Relaxed structures from a DFT study of SiH2(NMe2)2 adsorbed on bare α-Al2O3(0001)

They can include metastable forms and reference structures, such as a clean host or a free molecule. Learned potentials proposed many of the starting structures, and made any amorphous part.

A slab (Al56C4H14N2O84Si), relaxed in r2SCAN+rVV10 with the first 35 atoms held:
161
Lattice="12.5758 0 0 -6.2879 10.891 0 0 0 28" pbc="T T F"
Al 0.001 0 5
Al 8.085 1.556 5
Al 3.594 3.112 5
Al -0.897 4.668 5
Al 7.187 6.224 5
Al 2.696 7.78 5
Al -1.796 9.335 5
O 11.002 0.59 5.137
O 1.299 1.069 5.137
O 3.871 1.453 5.137
O 6.511 2.146 5.137
O 9.383 2.625 5.137
O -0.621 3.009 5.137
O 2.019 3.702 5.137
O 4.892 4.181 5.137
O 7.464 4.565 5.137
O -2.472 5.258 5.137
O 0.401 5.737 5.137
O 2.972 6.121 5.137
O 5.612 6.814 5.137
O -4.091 7.293 5.137
O -1.519 7.677 5.137
O 1.121 8.369 5.137
O 3.994 8.848 5.137
O 6.565 9.233 5.137
O -3.37 9.925 5.137
O -0.498 10.404 5.137
O 2.074 10.789 5.137
Al 5.391 1.038 6.002
Al 0.899 2.594 6.002
Al 8.984 4.149 6.002
Al 4.492 5.705 6.002
Al 0.001 7.261 6.002
Al -4.49 8.817 6.002
Al 3.594 10.373 6.002
Al 2.697 0.522 6.282
Al 10.78 2.076 6.285
Al 6.289 3.629 6.286
Al 1.796 5.187 6.285
Al -2.693 6.74 6.279
Al 5.389 8.298 6.281
Al 0.9 9.857 6.283
O 4.273 0.065 7.284
O 6.794 0.561 7.277
O 9.594 0.937 7.285
O -0.212 1.618 7.285
O 2.298 2.123 7.282
O 5.098 2.488 7.289
O 7.873 3.179 7.277
O 10.383 3.677 7.274
O 0.62 4.048 7.288
O 3.372 4.733 7.287
O 5.891 5.23 7.282
O 8.694 5.603 7.281
O -1.111 6.284 7.28
O 1.407 6.787 7.284
O 4.204 7.16 7.285
O 6.97 7.837 7.282
O -3.087 8.332 7.271
O -0.282 8.706 7.273
O 2.482 9.4 7.285
O 4.997 9.895 7.28
O -4.78 10.265 7.276
Al 0.003 -0.001 8.167
Al 8.08 1.563 8.18
Al 3.588 3.116 8.175
Al -0.898 4.665 8.172
Al 7.186 6.215 8.18
Al 2.696 7.785 8.183
Al -1.784 9.328 8.157
Al 5.394 1.039 8.611
Al 0.896 2.602 8.615
Al 8.985 4.151 8.579
Al 4.489 5.711 8.582
Al 0.009 7.259 8.581
Al -4.498 8.795 8.561
Al 3.593 10.383 8.581
O -0.629 3.235 9.449
O -3.197 9.776 9.431
O -0.679 10.288 9.443
O 8.379 0.111 9.486
O 11.188 0.484 9.47
O 1.15 0.976 9.475
O 3.829 1.673 9.482
O 6.701 2.044 9.45
O 9.203 2.547 9.487
O 2.199 3.559 9.535
O 4.7 4.097 9.469
O 7.476 4.774 9.48
O -2.305 5.149 9.483
O 0.224 5.65 9.477
O 2.988 6.33 9.491
O 5.782 6.705 9.486
O 8.3 7.199 9.478
O -1.497 7.877 9.48
O 1.294 8.26 9.49
O 3.814 8.77 9.485
O 6.593 9.446 9.48
Al 2.728 0.437 10.342
Al 10.796 2.091 10.467
Al 6.283 3.617 10.467
Al 1.794 5.178 10.495
Al -2.689 6.748 10.476
Al 5.398 8.319 10.478
Al 0.887 9.885 10.489
Al 0.022 0.045 10.749
Al -0.884 4.667 10.745
Al -1.772 9.349 10.738
Al 8.062 1.558 10.77
Al 3.603 3.123 10.765
Al 7.19 6.229 10.763
Al 2.692 7.793 10.765
O 4.087 0.01 11.504
O 6.92 0.468 11.611
O 9.609 1.156 11.619
O -0.361 1.566 11.573
O 5.121 2.68 11.55
O 7.684 3.09 11.63
O -1.999 3.568 11.637
O 0.628 4.253 11.596
O 3.206 4.649 11.636
O 6.07 5.12 11.626
O 8.712 5.817 11.623
O -1.294 6.195 11.618
O 1.582 6.678 11.637
O 4.221 7.391 11.628
O 6.797 7.766 11.622
O -2.909 8.252 11.611
O -0.278 8.933 11.637
O 2.297 9.322 11.628
O 5.194 9.815 11.622
O -4.729 10.521 11.598
Al 8.993 4.154 11.708
Al 4.501 5.729 11.722
Al 0.003 7.269 11.722
Al -4.485 8.845 11.72
Al 3.605 10.386 11.722
O 2.534 2.117 12.045
Al 5.36 1.047 12.066
Al 0.775 2.67 12.208
Si 2.893 1.899 13.728
N 4.785 1.231 13.861
H 5.68 3.136 14.021
H -2.03 10.082 14.006
N 0.993 2.56 14.065
H 0.143 0.637 14.212
H 1.536 4.593 14.196
H 2.451 0.599 14.284
H 3.35 3.139 14.4
C 5.638 2.202 14.579
H -0.428 10.478 14.647
C -1.462 10.825 14.566
H 6.655 1.807 14.665
C 0.948 3.86 14.749
C 0.139 1.583 14.752
H -0.893 1.944 14.8
H -0.083 4.224 14.809
H 4.405 0.016 15.574
H 5.255 2.398 15.586
H 0.496 1.404 15.774
H 1.35 3.779 15.765

The free adsorbate (C4H14N2Si), relaxed in r2SCAN+rVV10:
21
C4H14N2Si
Si -0.031 0.019 -1.172
H -0.471 -1.152 -1.967
H 0.367 1.217 -1.951
C 1.537 -1.827 0.173
N 1.403 -0.495 -0.376
C 2.343 0.449 0.193
H 0.836 -2.509 -0.31
H 2.55 -2.213 0.007
H 1.349 -1.856 1.257
H 3.374 0.113 0.027
H 2.23 1.427 -0.278
H 2.208 0.574 1.277
C -2.329 -0.457 0.303
N -1.421 0.505 -0.285
C -1.525 1.82 0.314
H -3.367 -0.119 0.203
H -2.241 -1.42 -0.204
H -2.136 -0.616 1.374
H -0.851 2.518 -0.184
H -1.279 1.814 1.386
H -2.546 2.209 0.214
